Relaxed crystal structures

BiTaO4 (Pnna), relaxed in r2SCAN0:
{"group": "Pnna", "cell": {"a": 5.62, "b": 11.757, "c": 4.955}, "sites": [["Bi", "4c", 0.25, 0, 0.2185], ["Ta", "4d", 0.6357, 0.25, 0.25], ["O", "8e", 0.0853, 0.0975, 0.9128], ["O", "8e", 0.1436, 0.6964, 0.0062]]}
